Relaxed surfaces of HfTa3Cu3O12 (R3c)

Miller indices refer to the conventional cell with roughly a = 10.5 Å, c = 13.9 Å. A slab's termination, or an adsorbate's site, needn't be the most stable one. Unless it was free, the lattice is the bulk crystal's, which may come from another functional.

A (10-11) slab (12 Cu, 4 Hf, 48 O and 12 Ta atoms, net moment 8 μB), relaxed in r2SCAN with the first 29 atoms held:
76
Lattice="7.6235 0 0 -0.4891 7.6078 0 0 0 29.3072" pbc="T T F"
Ta 3.082 0.685 11.904
Hf 2.908 4.422 11.923
Ta 6.894 0.603 11.991
Ta 6.649 4.407 11.991
O 1.252 0.055 12.147
O 3.249 6.4 12.296
O 7.254 2.421 12.419
O 4.873 3.828 12.473
O 3.442 1.222 13.693
O 6.334 0.102 13.768
O 7.16 4.762 13.839
O 2.44 4.05 13.875
Cu 0.685 3.044 14.098
Cu 4.141 6.732 14.095
Cu 4.496 2.935 14.213
O 1.061 1.36 15.094
O 2.352 6.536 15.145
O 6.251 2.773 15.231
O 4.695 5.122 15.286
Hf 6.72 0.848 15.72
Ta 2.837 0.914 15.701
Ta 2.674 4.723 15.788
Ta 6.486 4.723 15.788
O 3.348 2.78 15.944
O 4.768 0.38 16.093
O 0.883 4.247 16.216
O 6.95 6.532 16.269
O 2.324 0.52 17.49
O 3.138 5.313 17.565
O 1.517 0.348 7.335
O 2.855 5.932 7.465
O 6.976 2.301 7.564
O 5.157 4.36 7.67
O 3.446 2.23 7.961
Ta 3.253 0.336 8.081
Hf 7.255 0.407 8.117
Ta 3.272 4.286 8.229
O 4.757 7.604 8.237
Ta 6.888 4.02 8.413
O 1.334 3.864 8.531
O 7.208 5.963 8.637
Cu 1.247 2.385 9.818
O 2.841 0.054 9.869
O 0.03 0.794 10.013
O 3.644 4.843 9.961
Cu 4.74 6.639 10.031
O 6.42 3.637 10.138
Cu 0.575 6.459 10.344
O 5.099 0.818 11.327
O 2.609 2.434 11.284
O 0.932 4.801 11.387
O 6.098 6.165 11.453
O 6.173 4.147 17.567
O 7.138 1.236 17.656
Cu 4 7.073 17.932
Cu 0.217 3.239 18.003
Cu -0.032 7.031 18.067
O 4.549 1.21 18.928
O 1.908 2.891 18.904
O 0.398 5.303 18.973
O 5.584 6.653 19.088
Ta 2.547 1.159 19.473
Hf 2.362 4.885 19.546
Ta 6.391 1.069 19.741
Ta 6.037 4.82 19.73
O 0.726 0.512 19.786
O 4.276 4.27 19.841
O 6.751 2.928 19.878
O 2.64 6.847 19.875
O 3.021 1.407 21.312
Cu 3.77 7.449 21.334
O 5.912 0.684 21.453
O 6.328 5.252 21.488
O 2.199 4.771 21.636
Cu 0.453 5.102 21.841
Cu 2.799 3.097 21.855

A (11-23) slab (18 Cu, 6 Hf, 72 O and 18 Ta atoms, net moment 10.2 μB), relaxed in r2SCAN with the first 38 atoms held:
114
Lattice="7.6235 0 0 -0.4891 16.5962 0 0 0 24.6204" pbc="T T F"
O 3.738 3.405 10.981
Cu 0.818 7.789 10.994
Cu 0.685 16.192 11.048
O 5.063 5.631 11.06
O -0.185 11.536 11.094
Cu 4.496 16.043 11.101
O 6.653 8.829 11.238
O 1.061 14.239 11.163
O 2.929 0.593 11.31
O 1.252 4.596 11.427
Ta 6.894 5.154 11.538
Ta 3.082 5.267 11.498
Hf 6.72 13.497 11.486
Ta 2.837 13.565 11.498
O 0.025 1.243 11.604
O 4.768 12.911 11.603
O 3.627 9.859 11.688
O 2.523 7.095 11.757
O 6.251 15.433 11.932
O 3.348 15.114 12.569
Cu 4.63 2.877 12.733
O 7.254 6.575 12.751
Cu 0.682 11.125 12.84
Cu 4.494 11.278 12.786
O 6.334 3.896 12.889
O 0.956 9.111 12.948
O 2.324 12.396 12.909
O 5.184 0.9 13.056
Hf 2.908 8.582 13.226
Ta 3.164 0.316 13.319
Ta 6.975 0.316 13.319
O 3.442 4.926 13.335
Ta 6.649 8.537 13.279
O 4.873 7.802 13.442
O 7.061 13.041 13.445
O 0.883 16.293 13.482
O 2.841 2.222 13.577
O 6.136 10.333 13.639
O 2.772 13.56 7.065
O 6.827 4.986 7.156
Cu 6.284 3.264 7.433
O 4.918 7.036 7.431
Cu 2.853 11.783 7.355
O 0.757 15.376 7.376
O 1.491 7.332 7.526
O 4.991 15.309 7.459
Cu 1.076 9.357 7.666
Cu 1.308 0.874 7.793
O 7.106 1.591 7.824
Cu 4.977 9.3 7.787
O 3.043 9.993 7.77
Hf 7.109 6.685 7.998
Ta 3.142 15.1 7.953
O 3.137 0.413 8.059
O 6.815 8.746 8.12
Ta 6.738 15.051 8.236
O 4.555 3.033 8.28
Ta 3.257 6.981 8.296
O 0.274 11.011 8.281
O 1.454 2.072 9.342
O 3.126 5.438 9.31
O 6.639 13.612 9.325
O 5.131 10.534 9.431
Cu 4.911 4.441 9.464
O 7.013 16.3 9.539
Hf 3.488 1.869 9.647
O 3.6 8.188 9.564
O 3.353 14.703 9.737
Ta 7.13 1.805 9.826
Ta 7.049 10.267 9.758
O 7.387 6.309 9.888
Ta 3.153 10.265 9.887
O 5.342 1.028 10.05
O 6.624 3.609 10.136
O 1.357 9.458 10.052
O 2.672 12.031 10.162
Cu 1.003 5.783 13.825
Cu 0.844 14.281 13.994
Cu 4.768 5.979 14.3
O 7.409 1.785 14.369
O 3.258 10.097 14.376
O 4.615 12.299 14.582
O 2.262 7.204 14.685
O 6.059 15.728 14.842
O 1.178 4.262 14.934
O 0.802 11.326 14.948
Hf 6.859 3.643 14.991
O 7.214 8.185 15.124
Ta 2.764 11.735 15.215
Ta 6.485 11.867 15.18
O 3.112 16.526 15.153
Ta 2.894 3.357 15.261
O 4.833 2.973 15.375
O 2.202 13.678 15.447
O 6.098 5.555 15.674
O 6.754 13.422 16.333
O 3.306 5.025 16.386
O 2.258 2.167 16.45
Ta 2.476 6.711 16.456
Ta 6.774 7.105 16.531
O 5.924 10.713 16.455
Hf 2.55 15.251 16.465
Cu 5.562 1.747 16.629
Ta 6.227 15.255 16.6
O 7.141 2.864 16.822
O 3.217 11.113 16.84
Cu 0.622 1.271 16.956
O 0.641 15.806 16.96
Cu 4.525 9.595 17.052
O 3.276 8.136 17.175
O 4.424 14.951 17.172
O 0.788 6.62 17.348
O 6.587 0.423 17.458
O 5.742 8.124 17.577

A (0001) slab (18 Cu, 6 Hf, 72 O and 18 Ta atoms, net moment 12 μB), relaxed in r2SCAN with the first 50 atoms held:
114
Lattice="10.4297 0 0 -5.2148 9.0323 0 0 0 29.0653" pbc="T T F"
O 6.111 1.151 12.05
O 3.156 3.164 12.05
O 6.377 4.717 12.05
O 8.712 0.06 12.175
O 3.482 0.263 12.215
O 0.911 1.458 12.175
O 8.461 2.884 12.215
O 1.084 4.712 12.217
O -1.676 5.737 12.217
O 3.702 5.885 12.215
O 6.022 7.515 12.175
O 0.592 7.615 12.217
Cu 0.002 3.103 12.835
Cu -2.528 7.479 12.835
Cu 2.526 7.482 12.835
Hf 0 0 13.425
Ta 5.155 0.035 13.496
Ta 7.822 4.447 13.496
Ta 2.667 4.551 13.496
O -0.897 4.162 14.388
O 2.058 6.175 14.388
O -1.162 7.728 14.388
O 4.408 1.493 14.513
O 6.933 3.071 14.513
O 4.304 4.469 14.513
O -0.592 1.594 14.555
O 1.733 3.274 14.552
O -3.246 5.895 14.552
O 4.131 7.723 14.555
O -3.539 8.748 14.555
O 1.513 8.896 14.552
Cu 2.528 1.457 15.173
Cu 7.903 1.461 15.173
Cu 5.213 6.114 15.173
Ta 0.06 3.045 15.833
Hf 5.215 3.011 15.763
Ta -2.607 7.458 15.833
Ta 2.548 7.561 15.833
O 8.371 0.153 16.726
O 1.162 1.706 16.726
O 6.111 7.173 16.726
O 6.299 1.701 16.892
O 3.539 2.726 16.892
O -1.513 2.875 16.89
O 0.807 4.504 16.851
O 5.807 4.604 16.892
O -1.718 6.081 16.851
O 3.482 6.285 16.89
O 0.911 7.48 16.851
O -1.969 8.905 16.89
O 0.637 2.456 7.543
O -3.407 7.253 7.543
O 2.77 8.356 7.543
O 5.838 1.262 7.674
O 3.389 3.345 7.674
O 6.417 4.425 7.674
Cu 7.621 1.217 8.269
Cu 2.458 1.824 8.269
Cu 5.566 5.992 8.269
Hf 5.215 3.011 8.471
Cu 5.092 0.059 8.943
Cu 7.832 4.38 8.943
Cu 2.72 4.593 8.943
Ta -0.06 2.794 9.165
Ta 2.825 7.583 9.165
Ta -2.765 7.687 9.165
O 1.815 0.396 9.587
O 9.179 1.373 9.587
O -0.81 4.511 9.575
O 1.713 6.075 9.575
O 4.651 7.263 9.587
O -0.903 7.478 9.575
O 3.975 1.701 9.694
O 6.969 2.592 9.694
O 4.7 4.739 9.694
O 1.527 3.014 10.082
O -3.368 6.203 10.082
O 1.841 8.848 10.082
Hf 0 6.022 11.119
Ta 7.702 1.454 11.227
Ta 2.623 1.635 11.227
Ta 5.319 5.943 11.227
Cu -2.552 4.456 17.762
Cu 2.632 4.594 17.762
Cu -0.08 9.015 17.762
Hf 0 6.022 18.041
Ta 7.713 1.32 18.166
Ta 2.502 1.693 18.166
Ta 5.43 6.019 18.166
O 4.037 0.957 19.144
O 7.583 3.018 19.144
O 4.025 5.058 19.144
O 6.652 0.194 19.156
O 2.057 3.174 19.156
O 6.935 5.664 19.156
O -0.382 4.437 19.325
O 1.564 6.483 19.325
O -1.182 7.145 19.325
O 1.61 0.408 19.394
O 9.272 1.19 19.394
O 4.763 7.434 19.394
Ta -1.252 3.196 20.336
Ta 3.073 6.35 20.336
Ta -1.821 8.519 20.336
Hf 0 0 20.574
Cu 1.553 3.505 21.105
Cu -2.956 5.934 21.105
Cu 1.402 8.625 21.105
O 0.136 2.127 21.296
O -3.44 7.851 21.296
O 3.304 8.087 21.296
O -2.124 4.261 21.519
O 2.587 5.062 21.519
O -0.462 8.741 21.519
